Relaxed structures: Fddd RuGa2(001) on R-3c Al2O3(0001)

1 cell of RuGa2(001) on 1 of Al2O3(0001), with [100] along [1-210]; the film is strained by +0.8% and +0.7% in the plane and −0.3% along its normal. The learned potential PET-MAD placed the film on the substrate, for up to three pairs of terminations. DFT then relaxed up to 6 Å on each side of the interface, with the rest of the substrate held and the rest of the film rigid, and the same atoms of each slab alone.

The interface (16 Al, 22 Ga, 24 O and 11 Ru atoms), relaxed in r2SCAN+rVV10:
73
Lattice="4.7491 0 0 -2.3745 4.1128 0 0 0 53.76" pbc="T T F"
Al 0.001 2.742 7.118
O 3.249 0.062 7.31
O 0.804 1.268 7.31
O 3.071 2.781 7.31
Al 2.375 1.37 8.193
Al 0 0 8.456
O 1.637 0.089 9.457
O 3.853 1.371 9.458
O 1.634 2.649 9.456
Al 0 2.741 10.332
Al 2.374 1.371 10.789
O 0.727 1.482 11.634
O -1.454 2.742 11.634
O 0.727 4.001 11.634
Al 0 0 12.472
Al 0 2.742 12.955
O 1.454 0 13.793
O -0.727 1.26 13.793
O 1.647 2.853 13.793
Al 2.374 1.371 14.631
Al 0 0 15.113
O 3.102 0.111 15.952
O 0.92 1.371 15.952
O 3.102 2.631 15.952
Al 0 2.742 16.79
Al 2.374 1.371 17.272
O -0.727 1.482 18.11
O 1.454 2.742 18.11
O -0.727 4.001 18.11
Al 2.373 4.112 18.945
Al -0.003 2.744 19.43
O 3.278 0.003 20.286
O 0.743 1.281 20.283
O 3.094 2.838 20.278
Al 2.376 1.374 21.264
Al 0 0.008 21.53
O 1.575 0.098 22.404
O 3.879 1.335 22.403
O 1.694 2.718 22.48
Al 0.006 2.755 22.876
Ga 1.4 0.099 24.922
Ga 3.778 1.285 24.88
Ru 1.45 2.754 24.964
Ru 2.671 0.694 27.108
Ga 0.273 2.084 27.087
Ga 2.656 3.398 27.107
Ga 3.843 0.031 29.26
Ga 1.467 1.353 29.251
Ru -0.901 2.747 29.258
Ru 0.284 0.69 31.41
Ga 2.657 2.086 31.41
Ga 0.284 3.41 31.41
Ga 1.469 0.028 33.571
Ga 3.846 1.354 33.571
Ru 1.471 2.747 33.57
Ru 2.658 0.69 35.731
Ga 0.283 2.086 35.731
Ga 2.659 3.41 35.731
Ga 3.844 0.028 37.891
Ga 1.472 1.354 37.892
Ru -0.903 2.747 37.891
Ru 0.284 0.69 40.051
Ga 2.657 2.086 40.052
Ga 0.284 3.41 40.051
Ga 1.462 0.03 42.21
Ga 3.853 1.354 42.21
Ru 1.472 2.747 42.176
Ru 2.657 0.692 44.306
Ga 0.303 2.08 44.385
Ga 2.638 3.416 44.386
Ru -0.902 2.753 46.427
Ga 3.813 0.034 46.641
Ga 1.512 1.362 46.643

The strained slab of Fddd RuGa2(001) alone (22 Ga and 11 Ru atoms), relaxed in r2SCAN+rVV10:
33
Lattice="4.7491 0 0 -2.3745 4.1128 0 0 0 35.84" pbc="T T F"
Ga 1.425 0.039 7.044
Ga 3.808 1.349 7.044
Ru 1.428 2.752 7.212
Ru 2.616 0.696 9.299
Ga 0.221 2.081 9.28
Ga 2.635 3.423 9.279
Ga 3.803 0.036 11.442
Ga 1.428 1.357 11.442
Ru -0.946 2.753 11.451
Ru 0.241 0.697 13.6
Ga 2.614 2.094 13.6
Ga 0.241 3.418 13.6
Ga 1.426 0.036 15.761
Ga 3.803 1.361 15.761
Ru 1.428 2.755 15.76
Ru 2.615 0.697 17.921
Ga 0.24 2.094 17.921
Ga 2.616 3.418 17.921
Ga 3.801 0.036 20.081
Ga 1.429 1.361 20.082
Ru -0.947 2.755 20.081
Ru 0.241 0.697 22.241
Ga 2.614 2.094 22.242
Ga 0.241 3.418 22.242
Ga 1.419 0.038 24.4
Ga 3.81 1.362 24.4
Ru 1.429 2.755 24.366
Ru 2.614 0.7 26.496
Ga 0.26 2.088 26.575
Ga 2.595 3.424 26.576
Ru -0.945 2.761 28.617
Ga 3.769 0.042 28.831
Ga 1.469 1.37 28.833
